Relaxed structures: I4/mmm In(101) on Fddd TiGe2(010)

7 cells of In(101) on 3 of TiGe2(010), with [1-2-1] along [30-1]; the film is strained by −0.6% and −0.8% in the plane and +1.4% along its normal. The learned potential PET-MAD placed the film on the substrate, for up to three pairs of terminations. DFT then relaxed up to 6 Å on each side of the interface, with the rest of the substrate held and the rest of the film rigid, and the same atoms of each slab alone.

The interface (Ge36In35Ti18), relaxed in r2SCAN+rVV10:
89
Lattice="7.5235 4.3698 0 -7.5235 4.3698 0 0 0 38.4" pbc="T T F"
Ge -1.242 2.191 6.68
Ge 3.773 2.191 6.68
Ge 1.266 6.561 6.68
Ti -7.518 4.371 7.394
Ti -2.502 4.371 7.394
Ti 2.514 4.371 7.394
Ge -3.752 2.184 7.891
Ge 1.263 2.184 7.891
Ge -1.245 6.554 7.891
Ge -5.012 4.365 8.501
Ge 0.004 4.365 8.501
Ge 5.019 4.365 8.501
Ti -1.254 2.184 9.449
Ti 3.761 2.184 9.449
Ti 1.253 6.554 9.449
Ge -7.521 4.37 10.121
Ge -2.506 4.37 10.121
Ge 2.51 4.37 10.121
Ge 1.252 2.185 10.762
Ge -1.256 6.555 10.762
Ge 3.759 6.555 10.762
Ti -5.016 4.372 11.487
Ti 0 4.372 11.487
Ti 5.015 4.372 11.487
Ge -1.254 2.185 12.22
Ge 3.762 2.185 12.22
Ge 1.254 6.555 12.22
Ge 0 0 12.95
Ge -2.508 4.37 12.95
Ge 2.508 4.37 12.95
Ti 1.251 2.188 13.676
Ti -1.254 6.553 13.677
Ti 3.76 6.554 13.703
Ge -5.021 4.373 14.364
Ge -0.007 4.368 14.406
Ge 5.016 4.363 14.359
Ge -1.271 2.193 15.085
Ge -3.764 6.549 15.094
Ge 1.25 6.543 15.088
Ti 2.51 4.362 15.815
Ti 7.518 4.368 15.819
Ti -2.517 4.374 15.855
Ge 1.232 2.2 16.556
Ge -1.24 6.534 16.576
Ge 3.755 6.551 16.651
Ge -5.05 4.372 17.148
Ge 5.026 4.353 17.134
Ge -0.007 4.358 17.32
Ti -1.264 2.162 17.859
Ti 3.75 2.182 17.892
Ti 1.244 6.554 17.861
Ge -2.577 4.342 18.645
Ge 2.516 4.372 18.575
Ge -0.019 8.711 18.604
In 1.091 2.331 19.757
In -1.08 6.328 19.808
In -4.936 4.249 20.111
In 4.876 4.557 20.065
In -1.751 2.871 20.808
In 1.757 5.871 20.822
In 1.027 3.296 22.499
In -1.433 7.5 22.463
In -5.392 3.977 23.161
In 3.852 5.525 23.315
In -2.144 4.118 23.428
In 3.55 2.275 23.476
In 0.572 5.821 23.81
In -0.494 1.158 23.863
In 3.289 2.197 26.322
In 0.065 2.821 26.322
In -3.159 3.446 26.322
In -6.383 4.07 26.322
In 5.439 4.694 26.322
In 2.215 5.318 26.322
In -1.01 5.943 26.322
In 1.496 1.543 28.993
In -1.729 2.168 28.993
In 3.645 4.04 28.993
In 0.421 4.665 28.993
In -2.803 5.289 28.993
In 2.57 7.162 28.993
In -0.654 7.786 28.993
In -0.296 0.903 31.719
In 1.854 3.4 31.719
In -1.371 4.024 31.719
In -4.595 4.649 31.719
In 4.003 5.897 31.719
In 0.779 6.521 31.719
In -2.445 7.146 31.719

The strained slab of I4/mmm In(101) alone (In35), relaxed in r2SCAN+rVV10:
35
Lattice="7.5235 4.3698 0 -7.5235 4.3698 0 0 0 24" pbc="T T F"
In 1.139 1.556 6.645
In -2.086 2.181 6.645
In 3.288 4.053 6.645
In 0.064 4.678 6.645
In -3.161 5.302 6.645
In 2.213 7.175 6.645
In -1.011 7.799 6.645
In -0.516 0.941 9.322
In 1.633 3.438 9.322
In -1.591 4.063 9.322
In -4.815 4.687 9.322
In 3.783 5.935 9.322
In 0.559 6.56 9.322
In -2.666 7.184 9.322
In 3.111 2.183 11.981
In -0.114 2.807 11.981
In -3.338 3.432 11.981
In -6.562 4.056 11.981
In 5.26 4.68 11.981
In 2.036 5.304 11.981
In -1.188 5.929 11.981
In 1.317 1.529 14.653
In -1.907 2.154 14.653
In 3.466 4.026 14.653
In 0.242 4.651 14.653
In -2.982 5.275 14.653
In 2.392 7.148 14.653
In -0.833 7.772 14.653
In -0.475 0.889 17.379
In 1.675 3.386 17.379
In -1.55 4.01 17.379
In -4.774 4.635 17.379
In 3.824 5.883 17.379
In 0.6 6.507 17.379
In -2.624 7.132 17.379
